Relaxed structures from a DFT study of the C11b WSi2(110) / 4 atomic planes of rock-salt TiN(001) / C11b WSi2(110) junction

They can include metastable forms and reference structures, such as a clean host or a free molecule. Learned potentials proposed many of the starting structures, and made any amorphous part.

The stack (N48Si120Ti48W60), relaxed in r2SCAN under constraints:
276
Lattice="9.0121 0 0 -2.5571 11.841 0 0 0 43" pbc="T T F"
Si 1.099 0.652 6.5
Si 5.605 0.652 6.5
W 3.329 1.974 6.5
W 7.835 1.974 6.5
Si 1.052 3.295 6.5
Si 5.558 3.295 6.5
Si 3.251 4.599 6.5
Si 7.757 4.599 6.5
W 0.974 5.92 6.5
W 5.481 5.92 6.5
Si -1.302 7.242 6.5
Si 3.204 7.242 6.5
Si 0.897 8.546 6.5
Si 5.403 8.546 6.5
W -1.38 9.868 6.5
W 3.126 9.868 6.5
Si 0.85 11.189 6.5
Si 5.356 11.189 6.5
W 0 0 8.771
W 4.506 0 8.771
Si 2.229 1.322 8.771
Si 6.735 1.322 8.771
Si -0.078 2.625 8.771
Si 4.428 2.625 8.771
W 2.152 3.947 8.771
W 6.658 3.947 8.771
Si -0.125 5.269 8.771
Si 4.381 5.269 8.771
Si 2.074 6.572 8.771
Si 6.58 6.572 8.771
W -0.203 7.894 8.771
W 4.303 7.894 8.771
Si 2.027 9.216 8.771
Si 6.533 9.216 8.771
Si -0.281 10.519 8.771
Si 4.226 10.519 8.771
Si 1.096 0.653 11.045
Si 5.614 0.654 11.05
W 3.329 1.977 11.026
W 7.828 1.984 11.042
Si 1.043 3.29 11.031
Si 5.562 3.296 11.036
Si 3.26 4.601 11.026
Si 7.762 4.605 11.038
W 0.971 5.922 11.032
W 5.49 5.915 11.036
Si -1.308 7.24 11.048
Si 3.2 7.242 11.039
Si 0.896 8.547 11.043
Si 5.409 8.551 11.029
W -1.381 9.863 11.036
W 3.128 9.867 11.031
Si 0.848 11.187 11.044
Si 5.35 11.189 11.041
W 4.51 -0.001 13.288
W 8.997 0.03 13.29
Si 2.214 1.307 13.297
Si -0.086 2.627 13.337
Si 4.451 2.614 13.275
W 2.141 3.967 13.268
W 6.669 3.963 13.334
Si -0.119 5.26 13.336
Si 4.396 5.277 13.308
Si 2.071 6.57 13.307
W -0.196 7.863 13.321
W 4.316 7.862 13.271
Si 2.005 9.226 13.309
Si 6.513 9.215 13.316
Si -0.28 10.521 13.329
Si 4.24 10.525 13.329
Si 6.742 1.318 13.386
Si 6.582 6.586 13.364
W 3.335 1.983 15.399
Si 3.277 4.533 15.447
Si 1.134 3.22 15.511
Si 5.539 3.263 15.534
Si 3.181 7.302 15.465
W -1.432 9.87 15.459
W 3.13 9.855 15.451
Si 1.091 0.623 15.606
Si 5.608 0.624 15.638
Si 7.758 4.69 15.604
W 1.06 5.871 15.586
Si -1.261 7.241 15.639
Si 0.889 8.531 15.623
Si 5.372 8.601 15.61
Si 0.806 11.275 15.601
W 7.831 2.06 15.721
W 5.43 5.913 15.7
Si 5.357 11.17 15.695
Ti 0.264 4.149 17.842
Ti 0.655 10.031 17.811
Ti 6.441 4.166 17.915
N 7.84 2.573 18.041
N 1.866 5.634 17.971
N 5.009 5.7 17.977
Ti 6.571 7.206 18.044
Ti 3.288 1.071 18.118
Ti 3.29 4.029 18.08
Ti 3.601 7.237 18.085
N 1.794 2.641 18.224
N 4.857 2.673 18.226
Ti 0.458 7.162 18.154
N 5.108 8.654 18.245
Ti 3.654 10.145 18.185
Ti 6.705 10.111 18.218
Ti 0.309 1.166 18.269
Ti 6.29 1.214 18.267
N -1.074 5.661 18.267
N 2.053 8.59 18.309
N -0.776 11.544 18.326
N 2.173 11.549 18.346
N 5.188 11.531 18.267
N -0.889 8.653 18.373
Ti 1.927 5.626 20.138
Ti 1.839 2.687 20.25
N 0.384 4.159 20.197
N 3.383 4.17 20.184
N 6.401 4.158 20.2
Ti -1.071 5.636 20.242
Ti 4.967 5.639 20.172
N 3.509 7.11 20.185
N 6.516 7.124 20.246
N 0.283 1.19 20.31
N 3.295 1.201 20.297
N 6.297 1.195 20.325
Ti 4.814 2.685 20.278
Ti 7.856 2.71 20.309
N 0.514 7.118 20.261
Ti 2.07 8.628 20.292
Ti 5.085 8.598 20.313
N 3.632 10.078 20.324
Ti 2.169 11.533 20.344
Ti 5.198 11.534 20.346
Ti -0.916 8.631 20.364
N 0.636 10.081 20.417
N 6.646 10.084 20.383
Ti -0.778 11.547 20.404
Ti 3.359 4.172 22.322
N 1.945 5.638 22.309
N 4.947 5.636 22.343
Ti 0.324 1.193 22.449
Ti 6.295 1.168 22.418
N 1.843 2.677 22.43
N 4.855 2.688 22.416
N 7.853 2.683 22.401
Ti 0.412 4.186 22.382
Ti 6.396 4.185 22.381
N -1.051 5.642 22.403
Ti 0.512 7.091 22.435
Ti 3.498 7.088 22.362
Ti 6.508 7.121 22.413
Ti 3.3 1.191 22.477
N -0.927 8.61 22.541
N 2.067 8.601 22.465
N 5.078 8.595 22.48
Ti 3.653 10.083 22.484
N -0.802 11.549 22.543
N 2.198 11.56 22.529
N 5.193 11.562 22.526
Ti 0.655 10.093 22.589
Ti 6.626 10.08 22.554
N 0.408 4.17 24.38
N 3.357 4.175 24.4
N 0.529 7.129 24.417
N 3.471 7.067 24.353
N 0.281 1.205 24.5
N 3.344 1.237 24.503
Ti 4.83 2.712 24.457
Ti 7.861 2.664 24.459
N 6.406 4.188 24.46
Ti -1.072 5.574 24.542
Ti 4.888 5.608 24.509
N 6.485 7.065 24.481
N 3.655 10.058 24.46
Ti 1.851 2.807 24.609
Ti -1.019 8.483 24.641
Ti 2.124 8.557 24.572
Ti -0.709 11.69 24.646
N 6.31 1.305 24.685
Ti 5.023 8.513 24.681
N 6.585 10.02 24.75
N 0.715 10.085 24.756
Ti 5.153 11.553 24.811
Ti 1.926 5.687 24.916
Ti 2.318 11.57 24.884
W 6.319 1.818 27.006
Si 6.237 4.548 27.031
W 6.164 9.806 27.026
Si -0.469 3.254 27.088
Si 4.047 3.255 27.12
Si 1.775 4.444 27.125
Si 6.222 7.118 27.116
Si 1.692 7.187 27.103
Si 3.843 8.478 27.087
W 1.522 9.848 27.14
Si 3.836 11.028 27.122
Si 8.612 0.615 27.192
Si 4.005 0.657 27.215
W 1.803 1.895 27.327
W 4.013 5.849 27.268
W -0.549 5.864 27.276
Si -0.6 8.416 27.261
Si -0.696 11.185 27.279
Si 7.409 2.559 29.341
Si 5.225 1.25 29.389
Si 2.924 2.57 29.43
W 5.154 3.847 29.437
W 0.629 3.878 29.439
Si 2.861 5.197 29.397
Si 7.354 5.194 29.397
Si 0.577 6.492 29.418
Si 5.081 6.503 29.41
W 2.778 7.855 29.405
Si 0.511 9.148 29.419
Si 5.012 9.132 29.363
Si -1.814 10.441 29.418
Si 2.701 10.458 29.39
W 4.925 11.755 29.392
Si 0.687 1.264 29.452
W 7.277 7.857 29.455
W 0.441 11.752 29.458
Si 4.096 0.586 31.695
Si 8.589 0.581 31.691
W 1.81 1.899 31.7
W 6.323 1.893 31.685
Si -0.475 3.223 31.677
Si 4.043 3.223 31.682
Si 1.734 4.531 31.682
Si 6.244 4.528 31.685
W -0.546 5.851 31.695
W 3.962 5.854 31.691
Si 1.686 7.17 31.684
Si 6.185 7.166 31.698
Si -0.617 8.476 31.687
Si 3.89 8.477 31.678
W 1.611 9.795 31.694
W 6.104 9.803 31.69
Si -0.678 11.116 31.7
Si 3.833 11.112 31.688
Si 0.712 1.25 33.955
Si 5.218 1.25 33.955
Si 2.91 2.554 33.955
Si 7.416 2.554 33.955
W 0.634 3.875 33.955
W 5.14 3.875 33.955
Si 2.863 5.197 33.955
Si 7.369 5.197 33.955
Si 0.556 6.501 33.955
Si 5.062 6.501 33.955
W 2.785 7.822 33.955
W 7.291 7.822 33.955
Si 0.509 9.144 33.955
Si 5.015 9.144 33.955
Si -1.798 10.448 33.955
Si 2.708 10.448 33.955
W 0.431 11.769 33.955
W 4.937 11.769 33.955
Si 4.088 0.58 36.226
Si 8.594 0.58 36.226
W 1.811 1.902 36.226
W 6.317 1.902 36.226
Si -0.466 3.223 36.226
Si 4.04 3.223 36.226
Si 1.733 4.527 36.226
Si 6.239 4.527 36.226
W -0.543 5.849 36.226
W 3.963 5.849 36.226
Si 1.686 7.17 36.226
Si 6.192 7.17 36.226
Si -0.621 8.474 36.226
Si 3.885 8.474 36.226
W 1.608 9.796 36.226
W 6.114 9.796 36.226
Si -0.668 11.117 36.226
Si 3.838 11.117 36.226

The stack (N48Si120Ti48W60), relaxed in r2SCAN under constraints:
276
Lattice="9.0121 0 0 -2.5571 11.841 0 0 0 43" pbc="T T F"
Si 1.099 0.652 6.5
Si 5.605 0.652 6.5
W 3.329 1.974 6.5
W 7.835 1.974 6.5
Si 1.052 3.295 6.5
Si 5.558 3.295 6.5
Si 3.251 4.599 6.5
Si 7.757 4.599 6.5
W 0.974 5.92 6.5
W 5.481 5.92 6.5
Si -1.302 7.242 6.5
Si 3.204 7.242 6.5
Si 0.897 8.546 6.5
Si 5.403 8.546 6.5
W -1.38 9.868 6.5
W 3.126 9.868 6.5
Si 0.85 11.189 6.5
Si 5.356 11.189 6.5
W 0 0 8.771
W 4.506 0 8.771
Si 2.229 1.322 8.771
Si 6.735 1.322 8.771
Si -0.078 2.625 8.771
Si 4.428 2.625 8.771
W 2.152 3.947 8.771
W 6.658 3.947 8.771
Si -0.125 5.269 8.771
Si 4.381 5.269 8.771
Si 2.074 6.572 8.771
Si 6.58 6.572 8.771
W -0.203 7.894 8.771
W 4.303 7.894 8.771
Si 2.027 9.216 8.771
Si 6.533 9.216 8.771
Si -0.281 10.519 8.771
Si 4.226 10.519 8.771
Si 1.106 0.657 11.029
Si 5.605 0.653 11.042
W 3.328 1.968 11.037
W 7.837 1.972 11.032
Si 1.047 3.295 11.041
Si 5.557 3.292 11.045
Si 3.247 4.599 11.044
Si 7.766 4.6 11.049
W 0.968 5.93 11.042
W 5.48 5.923 11.026
Si -1.298 7.242 11.035
Si 3.195 7.236 11.031
Si 5.411 8.547 11.026
Si 0.901 8.552 11.038
W -1.371 9.862 11.037
W 3.122 9.869 11.033
Si 0.844 11.187 11.048
Si 5.351 11.188 11.039
Si 2.21 1.32 13.318
Si 6.713 1.331 13.308
Si -0.064 2.631 13.328
Si 4.428 2.626 13.331
W 6.66 3.946 13.288
W 2.136 3.975 13.291
Si 4.365 5.254 13.296
Si 2.065 6.573 13.336
Si 6.603 6.56 13.274
W -0.191 7.91 13.334
W 4.292 7.913 13.268
Si 2.033 9.205 13.335
Si 6.547 9.224 13.306
Si 4.223 10.516 13.307
W -2.544 11.808 13.272
W 1.955 11.809 13.322
Si -0.12 5.265 13.385
Si -0.278 10.533 13.364
W 5.486 5.928 15.398
Si 5.433 8.478 15.446
W 3.275 1.972 15.465
W 7.837 1.961 15.451
Si -1.324 7.212 15.535
Si 3.285 7.166 15.51
Si 5.33 11.249 15.465
Si 5.6 0.639 15.624
Si 1.064 0.708 15.61
Si 5.513 3.38 15.6
Si 3.24 4.568 15.609
Si 7.759 4.57 15.639
Si 0.897 8.633 15.602
W 3.215 9.812 15.588
Si 0.902 11.178 15.635
Si 1.052 3.278 15.693
W 0.968 6.006 15.716
W -1.429 9.862 15.697
Ti 5.361 2.147 17.816
Ti 2.408 8.109 17.843
Ti -0.423 8.133 17.923
N 0.972 6.534 18.04
N 4.009 9.589 17.968
N -1.852 9.663 17.975
Ti -0.287 11.18 17.998
Ti 5.434 5.029 18.103
Ti 5.425 7.984 18.078
Ti 5.761 11.197 18.086
Ti 2.397 2.229 18.21
Ti 8.364 2.266 18.179
N 3.939 6.603 18.218
N 7.002 6.637 18.222
Ti 2.599 11.115 18.153
N 6.76 0.703 18.304
N 0.803 0.771 18.252
N 0.879 3.65 18.26
N 3.927 3.665 18.318
N 6.878 3.67 18.341
Ti 2.452 5.13 18.265
Ti -0.579 5.176 18.265
N 1.07 9.625 18.27
N 3.813 0.768 18.375
Ti 4.071 9.582 20.138
Ti 3.985 6.649 20.248
N -0.467 8.121 20.201
N 2.528 8.122 20.196
N 5.529 8.132 20.179
Ti -1.899 9.598 20.169
Ti 1.066 9.603 20.25
N 5.656 11.067 20.186
Ti 0.789 0.712 20.34
Ti 6.777 0.742 20.277
N 8.336 2.2 20.312
Ti 0.889 3.661 20.334
Ti 6.874 3.657 20.337
N -0.569 5.159 20.323
N 2.427 5.154 20.303
N 5.442 5.164 20.291
Ti 0.99 6.673 20.3
Ti 6.962 6.65 20.271
N -0.347 11.083 20.27
N 2.661 11.077 20.264
Ti 3.791 0.749 20.368
N 2.342 2.207 20.374
N 5.339 2.199 20.395
Ti 3.921 3.675 20.389
Ti 5.513 8.13 22.319
N 4.09 9.596 22.312
Ti 5.651 11.043 22.348
N 6.776 0.72 22.449
Ti -0.574 5.132 22.419
Ti 2.458 5.162 22.428
N 0.983 6.648 22.401
N 3.985 6.64 22.422
N 6.996 6.643 22.422
Ti -0.469 8.151 22.395
Ti 2.546 8.154 22.39
N -1.916 9.597 22.355
N 1.098 9.607 22.419
Ti 2.653 11.047 22.43
Ti -0.361 11.055 22.445
N 0.776 0.714 22.463
N 3.776 0.722 22.534
Ti 2.336 2.22 22.533
Ti 5.371 2.224 22.543
Ti 8.354 2.211 22.453
N 0.884 3.683 22.511
N 3.903 3.68 22.522
N 6.901 3.683 22.525
Ti 5.44 5.151 22.473
N 8.364 2.178 24.45
N 2.545 8.122 24.38
N 5.494 8.115 24.392
N 5.63 11.035 24.361
N 2.684 11.101 24.427
Ti 0.72 0.7 24.519
N 2.413 5.168 24.488
N 5.479 5.191 24.487
Ti 0.994 6.627 24.463
Ti 6.965 6.652 24.472
N -0.464 8.148 24.459
Ti 6.833 0.637 24.555
Ti 3.872 0.802 24.606
Ti 3.934 3.813 24.62
Ti 3.986 6.739 24.604
Ti -2.034 9.529 24.554
Ti 1.096 9.574 24.593
N -0.407 11.017 24.649
N 2.295 2.149 24.733
N 5.403 2.184 24.723
N -0.557 5.249 24.698
Ti 0.843 3.67 24.828
Ti 6.994 3.652 24.842
Ti 4.067 9.606 24.912
Si -0.564 10.91 26.594
W 1.878 1.822 27.003
W -0.509 5.642 26.978
Si 8.644 0.417 27.08
W 6.264 1.805 27.137
Si -0.447 3.002 27.106
Si 1.738 7.058 27.096
Si 6.229 7.077 27.132
Si 3.961 8.291 27.124
Si -0.574 8.357 27.096
Si 3.882 11.018 27.1
Si 4.107 0.347 27.242
Si 1.79 4.446 27.196
Si 6.189 4.473 27.209
Si 4.054 3.167 27.269
W 3.994 5.722 27.324
W 1.649 9.648 27.286
W 6.215 9.66 27.265
Si 0.766 1.094 29.325
Si 0.592 6.374 29.343
Si 5.256 1.117 29.402
Si 2.936 2.407 29.404
Si 7.451 2.423 29.379
W 0.66 3.731 29.38
Si 2.884 5.073 29.445
Si 7.416 5.061 29.383
Si 5.115 6.388 29.429
W 2.825 7.689 29.439
W 7.347 7.652 29.437
Si 0.526 9.025 29.401
Si 5.058 9.016 29.4
Si -1.719 10.324 29.381
Si 2.77 10.309 29.416
W 4.973 11.668 29.398
W 5.191 3.731 29.451
W 0.472 11.668 29.473
Si 4.131 0.45 31.663
Si 8.644 0.451 31.663
W 1.84 1.779 31.683
W 6.362 1.771 31.687
Si -0.43 3.083 31.676
Si 4.072 3.088 31.693
Si 1.77 4.394 31.68
Si 6.289 4.399 31.687
W -0.496 5.707 31.681
W 4.003 5.714 31.697
Si 1.717 7.037 31.673
Si 6.235 7.038 31.68
Si -0.573 8.345 31.679
Si 3.929 8.347 31.677
W 1.651 9.661 31.696
W 6.16 9.669 31.684
Si -0.634 10.98 31.693
Si 3.882 10.987 31.676
Si 0.753 1.118 33.948
Si 5.259 1.118 33.948
Si 2.952 2.422 33.948
Si 7.458 2.422 33.948
W 0.675 3.743 33.948
W 5.181 3.743 33.948
Si 2.905 5.065 33.948
Si 7.411 5.065 33.948
Si 0.598 6.369 33.948
Si 5.104 6.369 33.948
W 2.827 7.69 33.948
W 7.333 7.69 33.948
Si 0.55 9.012 33.948
Si 5.057 9.012 33.948
Si -1.757 10.316 33.948
Si 2.749 10.316 33.948
W 0.473 11.637 33.948
W 4.979 11.637 33.948
Si 4.129 0.448 36.219
Si 8.635 0.448 36.219
W 1.853 1.77 36.219
W 6.359 1.77 36.219
Si -0.424 3.091 36.219
Si 4.082 3.091 36.219
Si 1.775 4.395 36.219
Si 6.281 4.395 36.219
W -0.502 5.717 36.219
W 4.004 5.717 36.219
Si 1.728 7.038 36.219
Si 6.234 7.038 36.219
Si -0.58 8.342 36.219
Si 3.926 8.342 36.219
W 1.65 9.664 36.219
W 6.156 9.664 36.219
Si -0.627 10.985 36.219
Si 3.879 10.985 36.219

The stack (N48Si120Ti48W60), relaxed in r2SCAN under constraints:
276
Lattice="9.0121 0 0 -2.5571 11.841 0 0 0 43" pbc="T T F"
Si 1.099 0.652 6.5
Si 5.605 0.652 6.5
W 3.329 1.974 6.5
W 7.835 1.974 6.5
Si 1.052 3.295 6.5
Si 5.558 3.295 6.5
Si 3.251 4.599 6.5
Si 7.757 4.599 6.5
W 0.974 5.92 6.5
W 5.481 5.92 6.5
Si -1.302 7.242 6.5
Si 3.204 7.242 6.5
Si 0.897 8.546 6.5
Si 5.403 8.546 6.5
W -1.38 9.868 6.5
W 3.126 9.868 6.5
Si 0.85 11.189 6.5
Si 5.356 11.189 6.5
W 0 0 8.771
W 4.506 0 8.771
Si 2.229 1.322 8.771
Si 6.735 1.322 8.771
Si -0.078 2.625 8.771
Si 4.428 2.625 8.771
W 2.152 3.947 8.771
W 6.658 3.947 8.771
Si -0.125 5.269 8.771
Si 4.381 5.269 8.771
Si 2.074 6.572 8.771
Si 6.58 6.572 8.771
W -0.203 7.894 8.771
W 4.303 7.894 8.771
Si 2.027 9.216 8.771
Si 6.533 9.216 8.771
Si -0.281 10.519 8.771
Si 4.226 10.519 8.771
Si 1.105 0.653 11.04
Si 5.612 0.655 11.048
W 3.333 1.974 11.033
W 7.827 1.98 11.037
Si 1.045 3.294 11.027
Si 5.555 3.29 11.038
Si 3.261 4.605 11.032
Si 7.754 4.599 11.036
W 0.976 5.918 11.027
W 5.489 5.91 11.042
Si -1.31 7.241 11.05
Si 3.208 7.241 11.044
Si 0.899 8.548 11.044
Si 5.408 8.546 11.04
W -1.381 9.869 11.03
W 3.128 9.872 11.036
Si 0.851 11.189 11.042
Si 5.351 11.185 11.028
W 4.502 0.033 13.319
W 9.002 0.033 13.272
Si 2.233 1.325 13.31
Si -0.089 2.617 13.309
Si 4.424 2.635 13.335
W 2.164 3.932 13.27
W 6.648 3.932 13.335
Si -0.146 5.281 13.274
Si 4.392 5.269 13.339
Si 2.093 6.589 13.3
W -0.203 7.893 13.29
W 4.319 7.866 13.289
Si 2.029 9.215 13.328
Si 6.519 9.21 13.322
Si -0.254 10.51 13.305
Si 4.247 10.522 13.315
Si 6.736 1.309 13.364
Si 6.575 6.575 13.385
W 0.972 5.919 15.406
W -1.381 9.874 15.442
Si 1.124 0.585 15.476
Si 1.028 3.367 15.452
Si 7.781 4.631 15.531
Si 3.172 4.677 15.512
W 3.18 9.87 15.456
Si 5.563 0.657 15.635
W 3.247 2.024 15.581
Si 5.562 3.206 15.605
Si -1.306 7.278 15.636
Si 3.217 7.277 15.619
Si 0.943 8.474 15.607
Si 5.392 11.133 15.608
Si 0.857 11.2 15.621
W 7.889 1.986 15.7
W 5.488 5.837 15.728
Si 5.4 8.566 15.685
Ti 4.039 3.76 17.839
Ti 1.102 9.707 17.844
Ti 6.881 3.735 17.928
Ti 6.761 0.694 18.038
N 8.315 2.212 17.986
N 2.432 2.273 17.988
N 5.483 5.333 18.04
Ti 0.732 0.698 18.122
Ti 1.03 3.884 18.102
Ti 1.036 6.822 18.061
Ti -1.885 9.62 18.142
Ti 3.842 0.748 18.153
N 5.382 2.244 18.246
N -0.536 5.236 18.237
N 5.599 8.217 18.25
Ti 4.085 9.626 18.212
N 2.515 5.261 18.265
Ti 3.997 6.727 18.284
Ti 7.043 6.703 18.262
N 2.536 8.188 18.32
N 2.65 11.098 18.338
N 5.677 11.1 18.255
N -0.309 11.162 18.314
N -0.412 8.19 18.363
N 0.801 0.799 20.213
N 3.802 0.796 20.249
N 6.801 0.786 20.228
Ti 2.391 2.297 20.175
Ti 5.373 2.279 20.204
Ti 8.343 2.273 20.181
N 0.925 3.743 20.21
N 6.917 3.748 20.182
N 3.931 3.752 20.221
Ti -0.491 5.231 20.265
Ti 2.463 5.23 20.315
Ti 5.469 5.194 20.281
N 4.033 6.715 20.335
N 7.033 6.706 20.308
Ti -0.403 8.199 20.347
Ti 5.595 8.204 20.328
N -1.865 9.664 20.349
N 4.131 9.657 20.323
Ti -0.317 11.115 20.312
Ti 2.676 11.12 20.306
Ti 5.691 11.141 20.34
N 1.024 6.703 20.352
Ti 2.541 8.189 20.394
N 1.122 9.662 20.363
Ti 0.815 0.83 22.363
Ti 3.799 0.818 22.393
Ti 6.787 0.799 22.402
N 2.361 2.279 22.367
N 5.356 2.271 22.366
N 8.353 2.261 22.356
Ti 0.909 3.73 22.354
Ti 3.901 3.719 22.438
Ti 6.92 3.729 22.382
N 5.471 5.221 22.41
Ti 7.035 6.707 22.426
N 5.696 11.157 22.446
N -0.532 5.223 22.451
N 2.479 5.235 22.481
Ti 4.062 6.731 22.454
N -0.418 8.187 22.548
N 2.579 8.179 22.532
N 5.599 8.186 22.503
Ti -1.877 9.634 22.5
Ti 4.134 9.646 22.458
Ti 1.159 9.668 22.537
N -0.316 11.144 22.46
N 2.684 11.146 22.471
Ti 1.007 6.715 22.566
N 3.792 0.802 24.38
N 6.768 0.799 24.43
N 0.893 3.716 24.447
N 6.897 3.71 24.368
N 3.912 3.765 24.413
N 7.037 6.675 24.434
N 0.814 0.835 24.471
Ti 8.317 2.245 24.513
N 4.19 9.691 24.499
Ti -0.3 11.172 24.508
Ti 5.659 11.161 24.481
Ti -0.581 5.162 24.579
Ti 2.461 5.237 24.572
Ti 5.527 5.187 24.551
Ti 2.704 8.303 24.635
N 1.121 9.665 24.554
Ti 2.699 11.255 24.614
Ti 2.333 2.271 24.672
N 0.97 6.648 24.75
N 4.081 6.687 24.69
N -1.867 9.765 24.716
Ti -0.486 8.151 24.802
Ti 5.328 2.282 24.856
Ti 5.687 8.161 24.895
W 0.472 6.318 27.036
W -1.922 10.173 26.988
Si 0.536 1.041 27.065
Si 5.092 0.979 27.117
Si 0.528 3.61 27.079
Si 5.017 3.693 27.107
Si 7.192 4.961 27.06
W 4.844 6.352 27.123
Si 7.168 7.526 27.11
Si 0.302 11.602 27.144
Si 4.804 11.599 27.126
Si 2.72 4.876 27.216
Si 0.368 8.96 27.213
Si 4.764 9.01 27.204
W 2.778 2.338 27.316
W 7.328 2.348 27.285
Si 2.619 7.697 27.276
W 2.562 10.253 27.328
W 8.47 0.346 29.45
Si 1.653 1.694 29.426
Si 6.18 1.698 29.411
Si -0.609 3.006 29.413
Si 3.905 2.995 29.434
W 6.101 4.356 29.41
Si -0.677 5.631 29.356
Si 3.829 5.648 29.4
Si 1.51 6.936 29.416
Si 6.02 6.955 29.381
W -0.769 8.258 29.391
Si 5.988 9.59 29.389
Si -0.844 10.9 29.359
Si 3.685 10.916 29.433
W 3.951 0.373 29.456
W 1.59 4.355 29.455
W 3.762 8.259 29.453
Si 1.454 9.603 29.459
Si 0.551 1.029 31.696
Si 5.056 1.033 31.694
W 2.776 2.352 31.704
W 7.285 2.355 31.698
Si 0.495 3.669 31.699
Si 5.009 3.674 31.686
Si 2.704 4.977 31.683
Si 7.211 4.979 31.68
W 0.412 6.304 31.691
W 4.93 6.299 31.691
Si 2.644 7.617 31.7
Si 7.152 7.612 31.688
Si 0.34 8.921 31.694
Si 4.859 8.927 31.697
W -1.927 10.233 31.691
W 2.574 10.24 31.706
Si 0.287 11.564 31.685
Si 4.805 11.564 31.689
W 3.955 0.377 33.959
W 8.461 0.377 33.959
Si 1.678 1.698 33.959
Si 6.184 1.698 33.959
Si -0.629 3.002 33.959
Si 3.877 3.002 33.959
W 1.6 4.324 33.959
W 6.106 4.324 33.959
Si -0.676 5.645 33.959
Si 3.83 5.645 33.959
Si 1.522 6.949 33.959
Si 6.028 6.949 33.959
W -0.754 8.271 33.959
W 3.752 8.271 33.959
Si 1.475 9.592 33.959
Si 5.981 9.592 33.959
Si -0.832 10.896 33.959
Si 3.674 10.896 33.959
Si 0.548 1.029 36.23
Si 5.054 1.029 36.23
W 2.777 2.35 36.23
W 7.283 2.35 36.23
Si 0.501 3.672 36.23
Si 5.007 3.672 36.23
Si 2.7 4.976 36.23
Si 7.206 4.976 36.23
W 0.423 6.297 36.23
W 4.929 6.297 36.23
Si 2.652 7.619 36.23
Si 7.159 7.619 36.23
Si 0.345 8.923 36.23
Si 4.851 8.923 36.23
W -1.931 10.244 36.23
W 2.575 10.244 36.23
Si 0.298 11.566 36.23
Si 4.804 11.566 36.23
